Relaxed structures: amorphous Ti55La26Te19 oxide

A learned potential made each cell by melting and quenching, and DFT then relaxed it at 0 K.

A cell of the glass, with its volume free (La8O64Te7Ti19), relaxed in r2SCAN+rVV10:
98
Lattice="10.9337 0 0 0 10.9337 0 0 0 10.9337" pbc="T T T"
O 6.854 5.57 0.076
La 3.152 2.991 0.17
Ti 6.368 1.821 0.357
O 4.634 7.447 0.518
Te 4.621 9.57 0.461
Ti 9.4 0.323 0.881
O 1.441 5.068 0.991
Te 8.382 5.146 0.998
Ti 3.122 6.362 1.076
O 7.755 3.36 1.181
O 8.809 7.886 1.197
O 0.04 10.082 1.196
O 7.746 0.982 1.448
O 3.995 4.84 1.484
O 5.105 2.284 1.567
O 5.962 9.249 1.834
O 2.18 7.509 2.112
O 1.78 2.376 2.291
Te 6.129 7.401 2.516
Te 10.287 8.093 2.466
O 9.929 1.264 2.554
Ti 8.471 2.381 2.716
O 4.394 6.974 3.14
Te 1.142 3.79 3.333
O 9.3 3.916 3.28
O 9.457 9.545 3.292
La 5.08 3.714 3.404
O 6.912 5.259 3.53
O 3.18 10.001 3.49
La 0.857 0.208 3.732
O 9.292 6.895 3.679
Ti 2.795 8.179 3.748
O 7.117 2.333 3.911
O 0.941 8.825 4.043
O 2.805 4.025 4.195
O 6.522 8.077 4.259
Ti 8.538 5.377 4.408
O 0.433 2.513 4.646
O 4.946 1.327 4.792
O 2.189 7.152 5.232
Ti 4.135 10.631 5.189
O 4.197 8.643 5.268
La 8.497 8.766 5.414
Ti 6.721 1.496 5.573
O 10.092 4.727 5.678
O 7.404 10.865 5.65
O 2.549 0.091 5.881
O 7.91 6.128 5.932
Te 5.25 7.209 5.88
Ti 0.933 8.284 5.94
O 10.795 10.137 6.019
O 8.421 2.543 6.119
Ti 10.202 3.042 6.129
Te 2.958 2.849 6.308
O 4.758 3.655 6.313
O 10.386 7.443 6.316
O 2.313 4.541 6.893
O 4.947 10.537 6.888
O 6.381 8.066 7.096
O 0.795 2.413 7.157
O 6.404 1.797 7.493
O 3.984 6.942 7.521
O 1.628 8.675 7.673
O 8.799 9.445 7.701
La 9.314 5.903 7.753
Ti 10.328 10.407 7.764
O 9.485 1.074 8.024
O 3.518 2.179 8.051
O 9.736 3.556 8.121
Ti 8.026 2.647 8.199
Ti 5.245 3.325 8.233
Ti 2.774 5.722 8.158
La 3.179 10.581 8.231
O 6.943 4.221 8.285
O 0.839 6.107 8.482
La 6.885 10.465 8.487
O 0.953 0.442 8.731
Ti 0.107 2.217 8.841
O 4.135 4.753 8.972
La 5.766 6.721 9.353
O 8.13 7.403 9.361
Ti 1.173 7.955 9.377
O 10.702 9.292 9.417
O 5.103 9.078 9.565
O 7.714 1.849 9.748
O 1.092 3.549 9.712
O 5.256 2.644 9.938
O 2.478 6.479 10.119
O 2.207 9.206 10.225
Ti 0.581 5.3 10.387
Ti 9.208 8.393 10.363
O 9.649 4.801 10.515
O 10.815 7.163 10.563
O 8.504 10.073 10.592
Ti 1.034 10.724 10.617
O 10.491 1.223 10.657
O 5.721 0.156 10.769
O 2.486 0.736 10.892

A cell of the glass, with its volume free (La10O65Te6Ti19), relaxed in r2SCAN+rVV10:
100
Lattice="11.0917 0 0 0 11.0917 0 0 0 11.0917" pbc="T T T"
O 9.494 1.008 0.062
O 11.074 8.249 0.093
Te 10.107 10.105 0.21
O 0.728 10.875 0.378
Ti 11.003 2.123 0.5
Ti 7.203 7.735 0.635
Te 10.734 5.311 0.852
Ti 5.393 1.968 0.98
O 6.85 6.029 1.034
O 2.851 8.449 1.082
O 4.754 3.624 1.374
O 0.701 3.813 1.419
O 4.285 0.56 1.605
O 6.103 8.978 1.618
O 6.927 1.79 1.74
O 8.556 8.022 2.077
O 4.153 6.017 2.237
O 0.193 1.658 2.387
O 0.704 6.199 2.488
La 7.658 10.695 2.53
La 2.6 4.439 2.75
Te 2.699 0.362 2.877
O 10.049 10.446 2.947
La 6.29 4.731 3.071
Te 0.564 8.005 3.056
La 4.357 8.069 3.323
Ti 10.599 0.802 3.777
O 8.699 1.43 3.808
O 3.33 1.938 3.768
Ti 8.309 7.461 3.773
O 3.545 10.173 3.836
O 8.533 5.478 3.908
O 6.475 7.065 3.921
O 1.977 7.726 4.216
O 6.096 10.991 4.169
O 4.403 4.187 4.392
O 10.336 7.612 4.393
O 1.221 0.247 4.58
O 6.371 2.573 4.597
O 8.113 9.221 4.602
O 1.934 5.015 5.001
Ti 4.601 2.29 5.131
Te 8.144 2.226 5.421
O 10.319 1.868 5.601
O 4.385 6.59 5.701
Ti 8.539 5.336 5.793
O 5.405 8.879 5.796
Ti 6.095 10.625 5.838
O 10.351 4.578 5.902
Ti 3.448 4.958 5.891
O 8.205 7.15 5.867
O 6.712 5.053 6.034
Ti 6.155 7.123 6.037
O 10.33 10.224 6.137
O 7.721 0.647 6.317
O 4.798 0.827 6.3
La 0.649 6.773 6.34
Ti 8.919 9.067 6.291
Ti 1.002 10.563 6.303
O 3.644 3.173 6.498
O 1.773 8.995 6.582
Te 0.09 3.101 6.862
O 2.603 5.795 7.442
O 7.606 9.59 7.42
O 9.862 7.914 7.491
O 6.51 2.622 7.609
O 8.585 5.197 7.711
O 1.407 0.482 7.787
O 6.168 7.278 7.802
La 3.672 8.154 7.775
O 9.751 2.693 8.039
Ti 6.803 4.329 8.021
O 0.301 4.62 8.369
La 4.18 2.347 8.612
O 5.13 9.678 8.629
O 5.248 4.678 8.764
O 0.805 7.281 8.84
Ti 6.807 8.889 9.043
Ti 9.492 4.427 9.178
Ti 1.882 5.389 9.184
La 7.861 1.273 9.267
Ti 10.195 7.826 9.295
O 10.275 9.928 9.413
Ti 1.571 0.185 9.646
O 7.781 3.76 9.574
O 2.897 4.083 9.748
O 2.315 9.402 9.69
O 3.144 6.858 9.812
O 3.207 0.691 9.974
O 9.817 6.043 9.991
O 0.906 1.911 10.147
O 8.305 8.067 10.139
O 7.073 10.34 10.185
O 5.723 1.71 10.293
O 5.78 7.832 10.417
Ti 1.855 7.959 10.757
O 10.05 3.66 10.882
La 4.801 5.589 10.905
La 4.554 9.949 10.936
O 1.23 5.888 11.036

A cell of the glass, with its volume free (La8O64Te7Ti19), relaxed in r2SCAN+rVV10:
98
Lattice="10.8868 0 0 0 10.8868 0 0 0 10.8868" pbc="T T T"
O 3.845 4.139 0.316
O 7.488 6.564 0.349
O 10.007 9.392 0.286
La 0.962 0.245 0.535
O 10.313 2.125 0.481
O 0.425 6.846 0.719
O 3.038 9.672 0.793
Ti 5.611 3.716 1.029
O 3.023 1.632 1.069
Ti 0.029 3.643 1.148
O 7.473 3.861 1.141
Ti 5.86 7.121 1.208
Te 2.342 6.926 1.545
O 6.233 8.78 1.585
O 5.837 5.466 2.191
O 8.812 10.467 2.318
O 4.14 7.385 2.375
La 10.011 8.399 2.42
O 1.173 2.859 2.479
O 2.266 5.319 2.51
O 4.879 3.09 2.672
O 10.213 4.609 2.666
La 4.428 9.843 2.722
Ti 3.07 2.474 2.821
O 0.799 10.544 2.785
O 1.513 7.923 2.905
O 6.225 0.489 3.275
La 7.943 4.961 3.308
O 8.304 7.327 3.63
Ti 8.092 0.285 3.707
O 3.724 1.162 3.864
Ti 0.856 4.332 3.888
La 4.242 5.53 4.006
O 7.749 2.224 4.204
O 2.666 3.636 4.308
Ti 5.625 1.843 4.386
O 0.647 6.077 4.571
Te 0.941 10.822 4.639
O 9.801 0.727 4.739
O 5.309 8.686 4.675
O 2.563 9.455 4.789
O 0.007 9.122 4.907
O 7.868 9.828 4.926
O 6.387 6.231 4.956
Ti 1.384 7.671 5.01
Ti 7.181 8.014 4.962
O 10.787 3.366 5.09
O 5.695 3.793 5.07
Ti 9.236 2.476 5.428
O 3.192 7.169 5.471
O 8.337 4.284 5.79
O 5.568 1.098 5.973
Ti 4.016 8.954 6.013
Te 6.612 4.723 6.512
O 2.42 4.897 6.602
O 7.927 7.83 6.61
O 1.086 7.392 6.851
O 3.446 10.607 6.905
O 9.13 1.814 7.047
Te 3.25 3.256 6.962
O 5.751 9.452 7.003
La 9.154 10.23 7.006
O 1.7 2.233 7.115
O 0.611 10.766 7.071
Ti 2.64 6.576 7.447
O 6.131 3.173 7.573
Te 9.738 6.257 7.557
Ti 5.272 0.181 7.696
O 3.692 8.121 7.7
Ti 2.071 0.438 7.947
O 4.59 5.796 7.958
O 10.811 4.846 8.24
La 6.337 7.736 8.548
O 6.799 0.749 8.585
O 8.142 5.766 8.57
O 4.053 1.369 8.685
O 3.316 3.731 8.846
La 10.465 2.631 8.921
O 10.37 7.215 9.051
O 8.11 9.144 9.088
Ti 6.543 2.488 9.207
O 9.773 0.322 9.305
O 2.291 6.211 9.284
O 1.936 10.011 9.296
O 8.157 3.088 9.54
O 4.911 9.768 9.48
O 1.732 1.614 9.626
Ti 4.205 5.308 9.668
Te 3.321 8.878 9.944
O 6.01 4.57 9.993
Ti 0.456 5.859 10.059
Ti 3.413 2.337 10.256
Ti 7.953 4.954 10.463
O 4.873 6.936 10.496
Te 8.55 10.357 10.461
O 1.179 4.198 10.717
O 5.44 2.184 10.784
O 9.75 4.872 10.783

A cell of the glass, with its volume free (La10O65Te6Ti19), relaxed in r2SCAN+rVV10:
100
Lattice="11.0313 0 0 0 11.0313 0 0 0 11.0313" pbc="T T T"
O 8.26 0.739 0.08
Ti 1.527 0.277 0.293
Ti 7.544 2.597 0.333
O 0.571 6.609 0.296
O 1.532 9.276 0.414
O 1.611 2.223 0.532
O 5.851 5.791 0.514
Ti 6.587 0.006 0.573
Te 4.232 2.197 0.747
Ti 10.347 5.011 0.895
O 9.823 8.961 0.88
O 5.85 3.296 1.363
O 8.499 4.053 1.409
Te 8.387 7.418 1.378
Ti 0.431 8.213 1.371
O 4.288 8.466 1.563
O 5.06 0.686 1.666
O 7.145 9.92 1.876
O 7.631 1.722 2.149
O 0.67 4.505 2.101
Ti 6.395 4.969 2.197
Te 3.55 6.837 2.153
O 1.399 0.444 2.311
Ti 1.172 2.708 2.3
O 9.948 6.769 2.285
O 10.378 2.14 2.367
O 3.358 2.671 2.442
O 1.799 7.41 2.636
O 7.279 6.54 2.755
La 9.215 10.854 2.772
Ti 8.816 2.961 3.034
O 0.128 9.231 3.075
O 5 4.953 3.272
O 7.242 3.967 3.744
La 5.457 2.269 3.826
La 5.874 9.094 3.762
O 4.263 7.227 3.87
Te 1.432 10.364 3.894
O 1.266 3.002 4.161
O 9.706 4.229 4.211
La 0.375 6.002 4.24
O 8.642 1.642 4.426
O 8.274 9.255 4.409
O 6.324 0.178 4.592
O 0.053 0.259 4.677
O 2.627 5.3 4.792
O 3.307 1.56 5.09
Ti 4.466 5.667 5.111
O 8.983 6.661 5.093
Ti 8.106 5.009 5.152
Ti 2.646 3.428 5.342
O 4.106 9.441 5.277
O 4.488 3.922 5.713
O 6.432 5.896 5.678
O 1.68 8.072 5.704
La 10.556 2.364 5.811
Ti 7.496 0.908 5.86
Ti 8.561 8.26 5.865
O 6.583 2.395 6.06
O 10.143 8.803 6.506
Te 3.919 0.499 6.613
O 8.607 4.148 6.604
O 4.325 6.936 6.638
Ti 3.228 8.634 6.567
O 0.066 6.101 6.662
O 6.766 8.594 6.677
O 9.09 0.782 6.783
O 1.691 3.314 6.762
O 2.337 10.531 6.829
Ti 0.476 7.738 7.116
Ti 6.108 6.795 7.42
O 6.643 0.389 7.716
O 8.245 6.901 7.895
O 3.671 1.788 8.016
O 4.509 9.621 7.961
O 10.632 2.703 8.178
Ti 6.341 9.769 8.243
La 5.855 2.897 8.276
O 2.035 7.999 8.335
O 6.112 5.226 8.418
O 8.426 9.627 8.532
La 9.689 4.79 8.563
La 9.409 0.885 9.027
O 1.271 5.208 8.97
O 10.601 7.592 8.99
O 5.628 7.559 9.06
La 1.754 2.847 9.155
Te 8.775 7.988 9.376
O 8.073 3.088 9.674
Ti 1.551 6.717 9.716
O 4.23 4.125 9.76
O 0.498 0.513 9.9
Ti 4.979 5.743 9.958
La 3.821 9.084 10.218
O 6.11 9.97 10.181
O 3.313 6.69 10.373
O 6.009 1.722 10.555
O 10.686 3.979 10.626
O 3.189 0.285 10.697
O 8.946 6.136 11.004

A cell of the glass, with its volume free (La8O64Te7Ti19), relaxed in r2SCAN+rVV10:
98
Lattice="10.8736 0 0 0 10.8736 0 0 0 10.8736" pbc="T T T"
Ti 2.824 7.969 0.055
Ti 1.018 10.245 0.134
O 6.953 1.116 0.212
O 5.184 4.801 0.167
O 1.784 6.552 0.213
O 6.162 8.932 0.175
La 8.319 9.8 0.294
La 1.355 4.162 0.481
O 10.683 8.83 0.982
O 2.516 9.649 0.987
O 3.834 1.45 1.056
Te 6.372 5.899 1.209
O 8.844 6.837 1.341
O 7.57 4.462 1.383
O 4.099 7.548 1.529
O 0.76 0.822 1.559
O 8.922 0.956 1.655
Ti 9.408 4.93 1.849
Te 7.156 1.517 2.166
O 10.436 3.375 2.188
O 0.124 5.976 2.279
Ti 10.058 7.751 2.342
O 6.533 10.654 2.508
O 2.481 3.557 2.593
O 8.565 9.012 2.642
Ti 10.394 1.455 2.783
Te 4.309 3.256 2.909
O 5.575 5.504 2.903
La 2.58 0.055 3.019
Te 3.582 7.422 3.332
O 2.226 8.66 3.42
Ti 6.99 9.047 3.528
O 8.884 5.051 3.69
O 4.249 1.608 3.844
O 0.017 10.818 3.808
O 8.36 1.767 3.855
O 4.933 8.72 3.984
O 7.193 7.169 4.082
La 0.878 4.54 4.185
O 10.169 7.557 4.225
O 0.241 2.296 4.482
O 4.149 4.185 4.597
Ti 5.994 5.253 4.826
O 6.499 3.47 4.868
Ti 8.684 6.365 4.93
O 7.08 9.761 5.133
O 1.919 6.742 5.312
O 2.2 0.433 5.442
Ti 0.394 0.693 5.471
Te 8.322 2.545 5.659
O 4.76 6.432 5.701
O 10.338 5.498 5.791
O 9.321 0.917 6.016
Ti 0.12 7.704 5.981
Ti 5.382 8.933 5.984
O 7.392 5.596 6.111
La 4.748 2.018 6.16
O 0.247 9.44 6.297
O 9.111 7.611 6.51
O 1.743 4.193 6.556
O 4.895 10.504 6.61
O 3.546 8.396 6.709
O 7.011 1.766 6.828
Te 3.136 6.55 6.769
O 6.591 8.147 7.072
La 8.533 9.905 7.118
Ti 0.208 4.925 7.401
O 0.503 0.845 7.472
O 0.716 6.949 7.607
La 2.405 10.333 7.711
O 3.027 1.903 7.78
O 10.193 3.359 7.76
O 4.398 4.273 7.841
Ti 7.839 6.75 7.926
Ti 2.693 3.621 8.213
O 9.272 5.55 8.422
O 6.454 5.91 8.837
O 7.135 10.603 8.916
O 8.885 1.704 9.027
O 1.293 4.804 8.97
Ti 10.718 1.252 9.098
O 8.472 8.045 9.086
Ti 7.025 1.534 9.314
O 5.292 2.241 9.273
Ti 5.668 4.314 9.29
Te 5.448 9.081 9.348
O 7.395 3.583 9.4
Ti 9.322 3.726 9.379
O 4.055 7.701 9.621
O 4.193 10.526 9.568
O 1.531 8.86 9.723
O 1.761 0.727 9.884
La 10.635 7.1 9.854
O 10.251 10.5 9.856
O 3.037 3.235 10.034
Ti 3.669 1.454 10.213
O 10.807 2.72 10.183
O 9.887 4.888 10.814

A cell of the glass, with its volume free (La10O65Te6Ti19), relaxed in r2SCAN+rVV10:
100
Lattice="11.099 0 0 0 11.099 0 0 0 11.099" pbc="T T T"
O 0.054 9.818 0.006
O 7.256 5.712 0.104
O 0.447 6.84 0.066
O 2.474 8.453 0.228
Te 5.659 1.889 0.407
O 1.996 0.982 0.557
O 0.901 3.656 0.587
O 7.613 1.57 0.747
Ti 9.302 2.281 0.771
Ti 5.823 7.216 0.868
Te 8.918 6.482 0.987
Ti 0.825 8.367 0.953
O 5.627 0.044 1.089
Ti 0.311 0.245 1.067
O 3.417 3.372 1.107
La 3.615 10.113 1.409
O 4.657 5.817 1.467
La 7.693 10.307 1.791
O 7.555 7.422 1.937
O 5.061 8.374 1.945
O 9.885 0.714 2.026
O 10.125 7.929 2.083
O 9.841 3.383 2.208
O 1.111 10.114 2.224
O 2.066 5.243 2.348
Ti 0.541 3.818 2.508
Ti 4.011 4.419 2.502
O 5.7 3.625 2.675
O 1.994 7.903 2.77
O 0.906 2.3 3.335
O 7.246 1.051 3.621
O 3.329 10.304 3.74
O 0.258 5.083 3.95
Ti 1.918 6.283 3.935
O 6.645 9.588 3.888
Te 9.591 8.001 3.988
O 9.589 9.833 3.997
Ti 6.255 2.733 4.116
O 3.36 3.461 4.112
O 3.813 5.854 4.079
Te 1.742 9.29 4.148
La 9.548 1.661 4.367
O 5.024 1.268 4.628
O 7.848 3.4 4.554
O 0.268 7.695 4.553
Te 5.512 8.201 4.63
La 2.632 1.476 4.931
Ti 6.324 0.036 5.085
O 2.702 7.95 5.21
O 6.806 7.06 5.31
Ti 3.874 4.669 5.549
O 5.543 3.834 5.678
O 1.891 5.612 5.81
O 8.007 0.324 5.922
Ti 11.009 4.976 5.874
O 9.96 3.529 5.975
O 5.455 9.583 6.005
O 0.38 1.126 6.084
La 7.751 4.993 6.342
O 9.837 6.247 6.251
O 3.026 3.304 6.82
O 2.589 10.809 6.767
Te 0.709 10.517 6.944
O 5.721 0.87 7.025
O 4.239 5.824 6.984
Ti 2.553 7.19 7.101
O 1.132 8.156 7.512
Ti 7.585 0.779 7.631
O 0.363 4.629 7.717
O 7.637 2.624 7.81
O 3.94 8.09 7.942
La 5.164 2.946 8.134
Ti 2.121 4.145 8.23
La 4.603 10.285 8.204
O 9.326 0.631 8.321
O 6.272 5.071 8.407
O 6.756 7.756 8.378
La 10.125 2.823 8.501
Ti 5.298 6.751 8.468
O 8.873 5.102 8.584
O 9.568 9.06 8.633
O 2.117 6.047 8.675
La 10.618 6.86 8.726
O 6.938 10.432 8.694
O 0.738 10.925 8.765
O 1.339 2.722 9.156
Ti 7.695 8.954 9.599
Ti 10.058 10.537 9.572
O 3.343 3.947 9.667
Ti 7.557 4.571 9.791
O 4.736 1.158 9.931
O 6.369 3.176 10.171
O 4.849 6.841 10.219
O 9.011 7.519 10.536
O 9.001 3.557 10.585
O 10.459 1.294 10.744
O 8.617 10.274 10.701
Ti 2.183 2.689 10.906
O 6.519 8.714 10.924
La 2.761 5.978 11.038
